Relaxed structures from a DFT study of interstitial N in a stack of orthorhombic Hf0.5Zr0.5O2 between W(001) electrodes with 6.0 more O per nm²

They can include metastable forms and reference structures, such as a clean host or a free molecule. Learned potentials proposed many of the starting structures, and made any amorphous part.

A periodic cell (Hf30NO136W78Zr30), relaxed in r2SCAN:
275
Lattice="11.3919 0 0 0.3881 11.6729 0 0.3466 0.543 26.3883" pbc="T T T"
W 9.289 4.97 -0.001
W 2.315 5.966 0.05
W 6.732 6.911 0.026
W 4.109 8.773 0.036
W 8.525 9.487 0.026
W 9.958 0.45 0.139
W 2.995 1.558 0.099
W 0.447 3.233 0.074
W 7.06 4.609 1.537
W 1.927 8.243 1.533
W 6.321 9.179 1.54
W 7.754 0.116 1.595
W 0.764 0.974 1.576
W 5.208 2.018 1.571
W 9.586 2.728 1.6
W 2.649 3.777 1.569
W 11.433 5.454 1.576
W 4.498 6.506 1.554
W 8.928 7.243 1.569
W 10.715 9.912 1.566
W 3.775 10.995 1.574
W 4.853 4.201 3.137
W 2.273 5.982 3.088
W 6.709 6.879 3.13
W 4.134 8.711 3.143
W 9.959 0.551 3.215
W 3.005 1.502 3.191
W 7.404 2.373 3.183
W 0.416 3.242 3.191
W 9.235 5.033 3.157
W 11.097 7.74 3.153
W 8.535 9.548 3.162
W 1.544 10.474 3.159
W 5.962 11.393 3.164
W 4.515 6.44 4.615
W 1.91 8.253 4.62
W 0.798 1.036 4.728
W 5.217 1.942 4.742
W 9.606 2.804 4.741
W 2.642 3.706 4.656
W 7.042 4.608 4.708
W 11.416 5.495 4.675
W 8.887 7.307 4.696
W 6.331 9.123 4.675
W 10.731 10.011 4.702
W 3.771 10.941 4.676
W 7.766 0.124 4.768
W 2.253 5.996 5.989
W 9.94 0.633 6.341
W 4.844 4.211 6.296
W 9.24 5.045 6.282
W 6.655 6.85 6.274
W 11.11 7.741 6.274
W 4.102 8.666 6.274
W 8.579 9.557 6.305
W 1.58 10.461 6.28
W 5.953 11.298 6.322
W 3.042 1.481 6.367
W 7.386 2.369 6.351
W 0.447 3.321 6.365
W 2.63 3.989 7.697
W 4.284 6.411 7.674
W 3.686 10.798 7.739
W 8.79 7.228 7.812
W 1.854 8.067 7.767
W 6.375 9.081 7.768
W 10.82 10.109 7.775
W 0.776 1.022 7.853
W 5.325 1.91 7.904
W 9.666 2.979 7.93
W 7.088 4.698 7.902
W 11.508 5.65 8.007
N 2.178 6.021 8.038
W 8.119 11.504 8.105
O 9.946 6.315 9.23
O 6.125 0.682 9.264
O 8.418 3.865 9.339
O 11.761 11.35 9.343
O 10.549 9.028 9.436
O 5.538 9.164 9.509
O 8.827 0.995 9.563
O 1.629 1.631 9.558
O 2.767 3.983 9.636
O 4.314 6.647 9.626
O 7.877 7.761 9.612
O 3.399 10.577 9.699
O 4.984 2.835 9.842
O 10.671 2.941 9.828
O 6.365 5.18 9.762
O 1.769 8.229 9.817
O 8.197 10.44 9.94
O 0.639 5.524 10.057
Zr 8.175 5.843 10.45
Zr 3.686 8.449 10.462
Zr 10.137 10.786 10.544
Zr 4.444 4.809 10.59
Zr 11.333 7.412 10.567
Zr 1.056 3.594 10.66
Zr 2.136 11.746 10.797
Zr 8.908 2.447 10.905
Zr 7.036 9.102 10.964
Zr 5.272 1.252 11.052
O 7.104 1.857 11.867
O 8.252 4.296 11.946
O 9.803 6.456 11.877
O 3.661 6.694 11.945
O 10.614 9.012 11.921
O 6.244 11.104 11.903
O 2.896 4.121 12.033
O 5.189 8.764 11.97
O 0.589 11.154 11.955
O 3.442 0.485 12.063
O 1.274 1.882 12.05
O 7.304 7.238 12.159
O 2.778 9.649 12.204
O 9.249 0.35 12.265
O 5.591 5.017 12.408
O 1.065 7.354 12.45
O 0.481 4.607 12.542
O 10.085 2.701 12.594
O 8.183 9.688 12.611
O 4.884 2.452 12.723
Hf 4.57 10.394 13.147
Hf 9.968 4.695 13.219
Hf 2.143 5.76 13.165
Hf 5.366 6.96 13.153
Hf 9.163 8.005 13.202
Hf 0.927 9.323 13.164
Hf 7.849 11.667 13.207
Hf 11.093 1.067 13.284
Hf 2.925 2.411 13.287
Hf 6.63 3.48 13.251
O 7.267 1.717 14.43
O 5.177 8.716 14.426
O 6.067 11.223 14.423
O 8.158 4.227 14.482
O 9.684 6.359 14.468
O 3.672 6.52 14.473
O 10.585 8.845 14.469
O 0.681 11.015 14.462
O 1.211 1.849 14.551
O 2.769 4.031 14.563
O 6.111 6.093 14.923
O 7.91 8.099 14.933
O 1.649 8.431 14.937
O 3.396 10.476 14.851
O 9.949 1.109 15.011
O 3.657 1.405 14.984
O 1.024 5.795 14.995
O 8.522 10.814 14.997
O 5.545 3.488 15.077
O 10.581 3.798 15.053
Zr 5.553 1.437 15.731
Zr 3.512 8.418 15.738
Zr 6.836 9.651 15.713
Zr 8.884 2.675 15.761
Zr 1.058 3.783 15.824
Zr 4.393 5 15.799
Zr 7.964 6.097 15.757
Zr 11.347 7.312 15.77
Zr 10.404 10.758 15.786
Zr 2.381 11.971 15.809
O 7.355 1.915 17.011
O 8.244 4.428 17.033
O 9.782 6.605 17.021
O 5.315 8.938 16.999
O 10.708 9.091 17.021
O 0.814 11.293 17.012
O 6.202 11.426 16.989
O 1.366 2.114 17.101
O 2.89 4.287 17.127
O 3.778 6.784 17.053
O 2.864 9.495 17.434
O 4.914 2.419 17.525
O 10.064 2.728 17.534
O 5.6 5.072 17.527
O 7.339 7.11 17.515
O 1.128 7.387 17.523
O 8.032 9.722 17.473
O 3.154 0.39 17.555
O 0.437 4.799 17.558
O 9.799 11.767 17.551
Hf 11.141 1.17 18.306
Hf 6.641 3.482 18.268
Hf 9.925 4.744 18.293
Hf 5.457 7.063 18.317
Hf 9.057 8.151 18.279
Hf 0.993 9.417 18.259
Hf 4.613 10.473 18.275
Hf 7.888 11.731 18.251
Hf 3.04 2.419 18.356
Hf 2.148 5.824 18.372
O 7.267 1.732 19.549
O 10.582 8.903 19.538
O 0.704 11.064 19.517
O 6.125 11.207 19.528
O 8.159 4.217 19.567
O 9.649 6.409 19.566
O 3.684 6.507 19.629
O 5.153 8.728 19.553
O 1.247 1.858 19.655
O 2.707 4.029 19.695
O 9.979 1.177 20.03
O 5.462 3.497 19.971
O 10.63 3.813 20.013
O 6.121 6.128 20.048
O 7.904 8.172 20.021
O 1.664 8.449 19.958
O 3.429 10.476 20.011
O 8.55 10.803 19.997
O 3.721 1.426 20.059
O 0.993 5.822 20.105
Zr 5.609 1.438 20.799
Zr 8.926 2.708 20.844
Zr 11.316 7.39 20.813
Zr 10.404 10.811 20.771
Zr 4.43 4.955 20.913
Zr 7.958 6.154 20.869
Zr 3.479 8.473 20.864
Zr 6.877 9.704 20.877
Zr 2.436 11.999 20.857
Zr 1.014 3.79 20.992
O 0.841 11.25 22.038
O 8.273 4.484 22.142
O 9.829 6.663 22.148
O 5.323 9.004 22.131
O 10.7 9.19 22.112
O 6.249 11.491 22.098
O 7.429 1.977 22.193
O 3.777 6.832 22.231
O 1.431 2.102 22.302
O 2.924 4.327 22.339
O 4.999 2.598 22.404
O 10.319 2.918 22.42
O 1.232 7.602 22.427
O 5.754 5.171 22.494
O 2.877 9.567 22.548
O 8.153 9.854 22.538
O 9.832 11.992 22.473
O 0.493 5.014 22.637
O 7.381 7.296 22.567
O 3.656 12.115 22.581
Hf 11.115 1.176 23.227
Hf 2.146 6.068 23.338
Hf 0.969 9.57 23.324
Hf 3.258 2.393 23.386
Hf 6.664 3.547 23.389
Hf 9.948 4.831 23.361
Hf 5.531 7.104 23.372
Hf 9.141 8.24 23.426
Hf 4.634 10.499 23.426
Hf 7.925 11.806 23.4
O 9.342 6.39 24.641
O 10.826 8.794 24.606
O 6.274 11.044 24.599
O 0.955 11.323 24.567
O 5.135 3.792 24.717
O 8.292 3.894 24.692
O 5.03 8.629 24.66
O 3.653 5.963 24.811
O 4.131 1.296 24.924
O 6.981 1.684 24.861
O 10.27 1.831 24.875
O 9.121 11.084 24.874
O 2.078 2.981 25.005
O 6.333 6.219 25.021
O 1.462 7.254 24.989
O 11.018 4.546 25.088
O 7.981 8.649 25.073
O 3.278 10.323 25.052
W 5.197 4.868 26.284
W 6.267 12.062 26.292
W 7.759 2.915 26.369
W 11.557 8.214 26.376
W 1.898 10.939 26.365

A periodic cell (Hf30NO136W78Zr30), relaxed in r2SCAN:
275
Lattice="11.3919 0 0 0.3881 11.6729 0 0.3466 0.543 26.3883" pbc="T T T"
W 9.369 4.988 0.016
W 6.78 6.894 0.038
W 11.274 7.673 0.006
W 8.585 9.473 0.024
W 1.601 10.389 0.004
W 10.045 0.453 0.143
W 3.065 1.57 0.094
W 0.52 3.26 0.074
W 2.371 5.972 0.07
W 4.169 8.78 0.057
W 7.129 4.606 1.531
W 7.833 0.112 1.572
W 0.84 0.986 1.577
W 5.272 2.017 1.555
W 9.662 2.739 1.591
W 2.713 3.798 1.579
W 11.505 5.471 1.605
W 4.549 6.513 1.574
W 8.998 7.246 1.573
W 2.001 8.254 1.574
W 6.389 9.173 1.554
W 10.786 9.913 1.575
W 3.846 10.999 1.597
W 4.916 4.204 3.139
W 6.766 6.871 3.134
W 6.039 11.39 3.128
W 10.05 0.555 3.207
W 3.077 1.51 3.196
W 7.479 2.369 3.16
W 0.489 3.255 3.2
W 9.313 5.038 3.169
W 2.333 5.994 3.181
W 11.167 7.752 3.178
W 4.2 8.707 3.182
W 8.609 9.543 3.162
W 1.63 10.472 3.2
W 4.542 6.425 4.633
W 7.873 0.134 4.714
W 0.878 1.045 4.732
W 5.292 1.955 4.712
W 9.675 2.807 4.732
W 2.697 3.732 4.665
W 7.11 4.595 4.681
W 11.507 5.511 4.725
W 8.953 7.296 4.683
W 1.988 8.234 4.698
W 6.415 9.111 4.684
W 10.831 10.028 4.703
W 3.864 10.961 4.722
W 6.704 6.821 6.213
W 6.109 11.32 6.188
W 10.018 0.627 6.341
W 3.11 1.487 6.348
W 7.455 2.339 6.337
W 4.904 4.2 6.286
W 9.28 5.039 6.286
W 2.32 5.983 6.287
W 11.15 7.776 6.291
W 4.203 8.671 6.321
W 8.645 9.573 6.305
W 0.494 3.314 6.358
W 1.709 10.475 6.355
W 4.502 6.443 7.635
W 2.728 3.759 7.662
W 0.797 1.03 7.811
W 5.315 1.882 7.842
W 8.802 7.22 7.78
W 1.825 8.068 7.838
N 3.056 9.698 7.84
W 10.841 10.081 7.752
W 7.167 4.619 7.865
W 11.343 5.736 7.945
W 6.536 8.938 7.857
W 9.717 2.956 7.958
W 8.132 11.482 8.116
W 4.582 10.855 8.18
O 5.911 0.43 9.178
O 8.387 3.855 9.321
O 9.825 6.409 9.321
O 7.561 7.867 9.398
O 0.52 11.381 9.361
O 8.824 1.018 9.531
O 1.587 1.841 9.503
O 2.787 4.185 9.532
O 10.531 9.08 9.451
O 4.246 6.58 9.571
O 5.298 9.355 9.552
O 6.346 5.184 9.723
O 5.02 2.783 9.765
O 10.616 2.994 9.896
O 0.631 5.562 9.924
O 1.752 8.219 9.885
O 8.208 10.481 10.002
O 3.913 11.618 9.977
Zr 8.089 5.901 10.465
Zr 11.3 7.428 10.547
Zr 10.18 10.833 10.524
Zr 1.04 3.685 10.589
Zr 4.482 4.726 10.574
Zr 3.63 8.271 10.593
Zr 1.713 0.289 10.793
Zr 8.837 2.448 10.915
Zr 5.016 1.134 10.985
Zr 6.946 9.196 10.969
O 7.032 1.815 11.827
O 8.196 4.321 11.903
O 9.756 6.485 11.885
O 3.648 6.684 11.948
O 10.574 9.051 11.92
O 6.143 11.109 11.906
O 1.203 1.955 12.011
O 2.828 4.142 11.987
O 7.278 7.274 12.048
O 5.159 8.741 12.019
O 0.583 11.19 11.965
O 2.755 9.621 12.146
O 9.211 0.339 12.26
O 3.274 0.497 12.39
O 5.586 5.04 12.404
O 1.04 7.369 12.438
O 0.412 4.648 12.486
O 4.788 2.498 12.567
O 9.983 2.703 12.635
O 8.082 9.692 12.616
Hf 0.893 9.353 13.148
Hf 6.576 3.435 13.202
Hf 9.912 4.713 13.2
Hf 2.079 5.758 13.167
Hf 5.355 6.959 13.195
Hf 9.13 8.036 13.195
Hf 4.488 10.389 13.19
Hf 7.783 11.695 13.172
Hf 11.034 1.079 13.289
Hf 2.872 2.429 13.297
O 7.209 1.72 14.41
O 6.016 11.232 14.425
O 1.157 1.864 14.536
O 8.095 4.232 14.45
O 9.637 6.375 14.459
O 3.641 6.51 14.458
O 5.121 8.712 14.462
O 10.549 8.854 14.462
O 0.631 11.024 14.465
O 2.704 4.058 14.557
O 6.074 6.097 14.941
O 7.845 8.097 14.893
O 1.617 8.436 14.917
O 3.341 10.471 14.887
O 9.904 1.115 15.017
O 3.61 1.461 15.032
O 5.469 3.478 15.004
O 10.536 3.822 15.04
O 0.968 5.801 14.975
O 8.482 10.824 14.975
Zr 5.508 1.438 15.744
Zr 8.842 2.692 15.741
Zr 6.798 9.661 15.708
Zr 1.005 3.791 15.83
Zr 4.357 4.989 15.795
Zr 7.938 6.099 15.755
Zr 11.312 7.326 15.764
Zr 3.46 8.412 15.765
Zr 10.352 10.763 15.787
Zr 2.336 11.994 15.81
O 7.322 1.925 16.997
O 8.217 4.431 17.021
O 9.753 6.61 17.016
O 5.288 8.94 17.013
O 10.681 9.093 17.021
O 0.784 11.295 17.015
O 6.172 11.426 16.994
O 1.331 2.118 17.095
O 2.855 4.286 17.123
O 3.754 6.774 17.055
O 4.886 2.43 17.522
O 10.04 2.731 17.511
O 5.576 5.065 17.513
O 7.314 7.114 17.507
O 1.112 7.388 17.504
O 2.837 9.484 17.46
O 8.015 9.721 17.451
O 9.767 11.772 17.549
O 3.119 0.387 17.558
O 0.407 4.809 17.554
Hf 11.108 1.173 18.304
Hf 6.617 3.483 18.272
Hf 9.895 4.744 18.292
Hf 5.435 7.062 18.318
Hf 9.03 8.151 18.283
Hf 0.962 9.415 18.267
Hf 4.583 10.471 18.285
Hf 7.86 11.728 18.252
Hf 3.009 2.417 18.355
Hf 2.126 5.824 18.375
O 7.239 1.724 19.544
O 10.562 8.89 19.545
O 0.675 11.059 19.521
O 6.104 11.197 19.533
O 1.225 1.85 19.649
O 8.142 4.204 19.56
O 9.621 6.403 19.568
O 3.665 6.497 19.632
O 5.126 8.718 19.563
O 2.682 4.025 19.695
O 9.952 1.17 20.024
O 5.442 3.492 19.974
O 10.616 3.802 19.995
O 6.109 6.117 20.038
O 7.876 8.166 20.016
O 1.646 8.44 19.959
O 3.407 10.468 20.025
O 8.535 10.79 19.983
O 3.705 1.423 20.052
O 0.966 5.817 20.099
Zr 5.589 1.432 20.804
Zr 8.915 2.704 20.844
Zr 11.303 7.382 20.826
Zr 10.382 10.802 20.78
Zr 4.416 4.952 20.919
Zr 7.935 6.154 20.883
Zr 3.458 8.465 20.879
Zr 6.857 9.696 20.882
Zr 2.416 11.997 20.854
Zr 0.987 3.789 20.998
O 0.833 11.242 22.045
O 8.278 4.478 22.134
O 5.313 8.997 22.141
O 10.7 9.185 22.126
O 6.244 11.485 22.102
O 7.421 1.97 22.187
O 9.82 6.659 22.156
O 3.773 6.822 22.236
O 1.422 2.093 22.301
O 2.918 4.324 22.342
O 4.992 2.598 22.41
O 10.329 2.913 22.406
O 1.232 7.591 22.434
O 5.76 5.167 22.49
O 8.155 9.843 22.521
O 9.826 11.993 22.469
O 0.489 5.015 22.635
O 7.375 7.293 22.579
O 2.873 9.555 22.574
O 3.651 12.104 22.566
Hf 11.108 1.167 23.232
Hf 0.968 9.567 23.34
Hf 3.242 2.384 23.373
Hf 6.673 3.542 23.382
Hf 9.946 4.825 23.376
Hf 2.148 6.063 23.357
Hf 5.52 7.096 23.394
Hf 9.147 8.237 23.437
Hf 4.635 10.501 23.434
Hf 7.925 11.791 23.401
O 10.846 8.777 24.628
O 6.279 11.035 24.606
O 0.972 11.324 24.581
O 5.191 3.791 24.746
O 8.318 3.869 24.659
O 9.358 6.38 24.652
O 5.053 8.627 24.676
O 3.696 5.985 24.805
O 9.13 11.035 24.842
O 4.119 1.296 24.897
O 7.01 1.658 24.867
O 10.259 1.825 24.876
O 2.117 3.02 25.003
O 6.371 6.218 25.03
O 1.503 7.262 25.007
O 11.067 4.565 25.091
O 8.005 8.64 25.084
O 3.316 10.327 25.076
W 5.252 4.878 26.298
W 6.341 12.054 26.301
W 7.829 2.909 26.357

A periodic cell (Hf30NO136W78Zr30), relaxed in r2SCAN:
275
Lattice="11.3919 0 0 0.3881 11.6729 0 0.3466 0.543 26.3883" pbc="T T T"
W 9.328 5.005 0.015
W 6.746 6.92 0.038
W 4.127 8.794 0.041
W 8.546 9.497 0.023
W 9.992 0.477 0.142
W 3.021 1.595 0.101
W 0.484 3.273 0.078
W 2.335 5.988 0.071
W 7.081 4.634 1.544
W 6.341 9.202 1.545
W 7.778 0.143 1.581
W 0.789 1.005 1.573
W 5.228 2.042 1.577
W 9.61 2.762 1.596
W 2.671 3.818 1.59
W 11.462 5.494 1.597
W 4.509 6.532 1.579
W 8.947 7.268 1.582
W 1.953 8.27 1.574
W 10.736 9.938 1.573
W 3.792 11.021 1.575
W 6.716 6.9 3.148
W 4.149 8.728 3.146
W 9.988 0.578 3.21
W 3.033 1.543 3.191
W 7.43 2.401 3.174
W 0.441 3.278 3.201
W 4.876 4.233 3.155
W 9.262 5.066 3.175
W 2.289 6.017 3.187
W 11.115 7.77 3.156
W 8.561 9.572 3.154
W 1.574 10.494 3.166
W 5.985 11.42 3.156
W 7.803 0.159 4.748
W 0.817 1.07 4.718
W 5.241 1.98 4.733
W 9.629 2.841 4.734
W 2.661 3.765 4.675
W 7.06 4.642 4.709
W 11.455 5.534 4.718
W 4.5 6.459 4.657
W 8.9 7.333 4.696
W 1.93 8.259 4.699
W 6.365 9.152 4.671
W 10.765 10.043 4.7
W 3.793 10.967 4.68
W 11.065 7.79 6.246
W 4.146 8.721 6.21
W 9.973 0.676 6.339
W 3.052 1.487 6.336
W 7.408 2.387 6.339
W 4.851 4.23 6.318
W 9.234 5.064 6.3
W 2.271 6.031 6.296
W 6.656 6.887 6.28
W 8.616 9.601 6.291
W 1.622 10.5 6.275
W 5.991 11.325 6.301
W 0.459 3.346 6.355
W 2.687 3.779 7.67
W 4.394 6.559 7.684
W 0.795 1.001 7.804
W 8.756 7.247 7.831
W 6.522 9.19 7.807
W 10.867 10.138 7.763
W 3.87 10.937 7.807
W 5.382 1.863 7.912
W 9.664 2.987 7.941
W 7.092 4.679 7.907
W 11.36 5.79 7.939
W 1.716 8.177 7.879
N 3.63 8.617 8.212
W 8.173 11.511 8.151
O 6.26 0.751 9.289
O 8.353 3.829 9.327
O 9.89 6.366 9.283
O 11.878 11.39 9.339
O 10.593 9.06 9.44
O 1.59 1.827 9.508
O 2.751 4.197 9.523
O 5.617 9.309 9.544
O 8.918 0.987 9.57
O 4.242 6.512 9.642
O 7.84 7.787 9.605
O 4.891 2.775 9.798
O 6.361 5.178 9.781
O 3.901 11.4 9.784
O 10.616 3.056 9.851
O 0.673 5.583 9.919
O 1.734 8.265 9.917
O 8.256 10.463 10.008
Zr 3.728 8.329 10.435
Zr 8.151 5.858 10.48
Zr 10.212 10.802 10.543
Zr 1.036 3.678 10.597
Zr 4.468 4.71 10.608
Zr 11.314 7.414 10.579
Zr 1.767 0.245 10.748
Zr 8.872 2.423 10.926
Zr 5.112 1.114 10.973
Zr 7.055 9.113 10.994
O 7.066 1.806 11.839
O 8.23 4.286 11.938
O 9.789 6.456 11.891
O 10.601 9.034 11.933
O 6.196 11.081 11.905
O 0.635 11.168 11.937
O 1.245 1.921 12
O 2.853 4.107 11.98
O 3.654 6.679 11.956
O 5.197 8.713 11.953
O 2.803 9.609 12.125
O 7.308 7.215 12.159
O 9.251 0.324 12.278
O 3.339 0.474 12.258
O 5.583 5 12.428
O 0.446 4.638 12.481
O 1.044 7.349 12.469
O 4.839 2.446 12.59
O 10.052 2.688 12.608
O 8.137 9.677 12.679
Hf 0.952 9.332 13.135
Hf 4.532 10.353 13.138
Hf 6.607 3.423 13.216
Hf 9.947 4.687 13.213
Hf 2.128 5.754 13.156
Hf 5.361 6.942 13.161
Hf 9.164 8.007 13.226
Hf 7.817 11.673 13.186
Hf 11.084 1.053 13.272
Hf 2.911 2.398 13.271
O 7.246 1.704 14.42
O 5.164 8.7 14.423
O 0.67 11.007 14.448
O 6.044 11.22 14.419
O 1.2 1.842 14.525
O 2.748 4.035 14.536
O 8.131 4.21 14.468
O 9.673 6.349 14.471
O 3.66 6.505 14.473
O 10.586 8.844 14.473
O 3.375 10.455 14.848
O 6.095 6.089 14.944
O 1.648 8.426 14.925
O 9.948 1.101 15.011
O 3.64 1.425 15.005
O 5.504 3.459 15.024
O 10.571 3.794 15.042
O 1.007 5.784 14.983
O 7.907 8.086 14.952
O 8.506 10.827 15.01
Zr 5.535 1.418 15.733
Zr 8.873 2.666 15.748
Zr 3.501 8.398 15.742
Zr 6.827 9.652 15.7
Zr 1.049 3.775 15.813
Zr 4.386 4.981 15.786
Zr 7.954 6.08 15.758
Zr 11.342 7.308 15.763
Zr 10.391 10.748 15.775
Zr 2.37 11.966 15.793
O 7.345 1.905 17.001
O 8.238 4.413 17.028
O 9.78 6.592 17.02
O 5.311 8.921 16.994
O 10.698 9.081 17.021
O 0.81 11.278 17.003
O 6.189 11.41 16.99
O 1.353 2.1 17.084
O 2.881 4.268 17.113
O 3.769 6.763 17.055
O 2.861 9.473 17.443
O 4.908 2.408 17.527
O 10.056 2.718 17.525
O 5.591 5.051 17.52
O 7.338 7.086 17.529
O 1.125 7.375 17.516
O 8.019 9.709 17.474
O 3.142 0.375 17.55
O 0.434 4.786 17.553
O 9.794 11.753 17.553
Hf 7.882 11.716 18.246
Hf 11.131 1.158 18.293
Hf 3.028 2.404 18.345
Hf 6.636 3.468 18.268
Hf 9.919 4.733 18.286
Hf 5.452 7.047 18.312
Hf 9.05 8.14 18.273
Hf 0.985 9.404 18.255
Hf 4.606 10.458 18.27
Hf 2.145 5.809 18.364
O 7.259 1.719 19.545
O 10.576 8.891 19.538
O 0.701 11.053 19.511
O 6.116 11.198 19.528
O 1.24 1.847 19.642
O 8.155 4.206 19.562
O 9.646 6.397 19.567
O 3.676 6.497 19.63
O 5.15 8.714 19.55
O 2.703 4.019 19.687
O 9.976 1.165 20.025
O 5.462 3.487 19.981
O 10.625 3.801 20.007
O 7.902 8.161 20.025
O 1.655 8.439 19.963
O 3.427 10.463 20.016
O 8.542 10.792 19.996
O 3.712 1.419 20.058
O 0.987 5.811 20.1
O 6.114 6.116 20.05
Zr 5.6 1.429 20.798
Zr 8.923 2.696 20.837
Zr 11.309 7.376 20.815
Zr 10.4 10.797 20.765
Zr 2.425 11.987 20.845
Zr 4.424 4.947 20.913
Zr 7.955 6.146 20.866
Zr 3.473 8.457 20.859
Zr 6.869 9.693 20.87
Zr 1.006 3.787 20.985
O 0.835 11.233 22.032
O 8.266 4.474 22.137
O 5.318 8.985 22.129
O 10.691 9.178 22.116
O 6.233 11.477 22.097
O 7.42 1.961 22.186
O 9.823 6.648 22.152
O 3.765 6.82 22.236
O 1.415 2.089 22.294
O 2.919 4.316 22.339
O 4.99 2.587 22.419
O 10.307 2.907 22.418
O 1.218 7.58 22.437
O 5.743 5.165 22.503
O 8.14 9.843 22.538
O 9.823 11.98 22.467
O 0.49 4.997 22.639
O 7.376 7.284 22.573
O 2.873 9.545 22.555
O 3.64 12.101 22.581
Hf 11.105 1.161 23.218
Hf 0.965 9.556 23.325
Hf 3.235 2.379 23.372
Hf 6.671 3.539 23.378
Hf 9.941 4.821 23.37
Hf 2.142 6.055 23.352
Hf 5.523 7.1 23.375
Hf 9.135 8.23 23.428
Hf 4.629 10.485 23.415
Hf 7.915 11.793 23.394
O 9.333 6.387 24.646
O 10.824 8.788 24.617
O 6.255 11.051 24.604
O 0.957 11.313 24.56
O 8.304 3.877 24.673
O 5.026 8.632 24.665
O 5.207 3.811 24.761
O 3.664 5.967 24.823
O 4.126 1.327 24.921
O 6.987 1.677 24.867
O 10.307 1.849 24.877
O 9.118 11.081 24.861
O 2.101 3.028 25.005
O 6.343 6.246 25.035
O 1.492 7.29 24.998
O 11.04 4.586 25.099
O 7.99 8.658 25.081
O 3.287 10.333 25.059
W 5.216 4.904 26.301
W 6.283 12.075 26.29
W 7.773 2.926 26.363
W 11.597 8.236 26.374
W 1.906 10.935 26.368
